Relaxed point defects in Na3Cu3P2 (R-3m)

Each is one defect in a periodic cell, named by the atoms that it adds and removes. Nearby atoms may have rearranged, and its site needn't be the most stable one. Unless it was free, the lattice is the bulk crystal's, which may come from another functional.

One Cu vacancy (Cu23Na24P16, net moment 0.7 μB), relaxed in r2SCAN:
63
Lattice="5.1624 8.9415 0 5.1624 -8.9415 0 0 23.844 -12.6747" pbc="T T T"
Cu 3.884 17.12 -12.662
Cu 6.44 26.061 -12.662
Cu 6.47 17.181 -12.617
Cu 3.855 26.123 -12.617
P 5.185 11.95 -11.021
Na 5.257 14.914 -10.954
P 2.581 16.383 -10.997
P 7.744 16.472 -10.976
P 5.14 20.892 -11.021
Na 5.068 23.856 -10.954
Na 2.581 19.371 -10.917
Na 7.744 19.428 -10.904
Na 7.744 22.43 -9.553
Na 7.744 13.402 -9.476
Na 5.217 17.865 -9.543
Na 10.27 17.865 -9.543
Na 5.151 11.918 -8.109
Na 2.581 16.412 -8.099
Na 7.744 16.396 -8.101
Na 5.174 20.86 -8.109
P 5.163 14.902 -8.013
P 2.581 19.376 -8.01
P 7.744 19.372 -8.005
P 5.162 23.844 -8.013
Cu 3.874 5.213 -6.338
Cu 5.162 7.451 -6.337
Cu 1.292 9.688 -6.331
Cu 3.87 9.688 -6.331
Cu 6.451 9.689 -6.337
Cu 2.581 11.922 -6.337
Cu 7.744 11.922 -6.337
Cu 1.292 14.156 -6.344
Cu 3.87 14.156 -6.344
Cu 6.451 14.155 -6.338
Cu 5.162 16.393 -6.337
Cu 3.874 18.631 -6.337
P 5.162 0 -4.662
P 2.581 4.468 -4.665
P 7.744 4.472 -4.67
P 5.163 8.942 -4.662
Na 5.174 2.984 -4.565
Na 2.581 7.432 -4.576
Na 7.744 7.448 -4.574
Na 5.151 11.926 -4.565
Na 7.744 10.442 -3.199
Na 7.744 1.414 -3.122
Na 5.217 5.979 -3.132
Na 10.27 5.979 -3.132
Na 7.744 4.416 -1.771
Na 2.581 4.473 -1.757
Na 5.068 -0.012 -1.721
P 5.14 2.952 -1.654
P 7.744 7.372 -1.699
P 2.581 7.461 -1.677
Na 5.257 8.93 -1.721
P 5.185 11.894 -1.654
Cu 3.855 -2.279 -0.058
Cu 6.47 6.663 -0.058
Cu 5.162 -4.471 0
Cu 6.44 -2.217 -0.013
Cu 7.744 0 0
Cu 5.162 4.471 0
Cu 3.884 6.724 -0.013
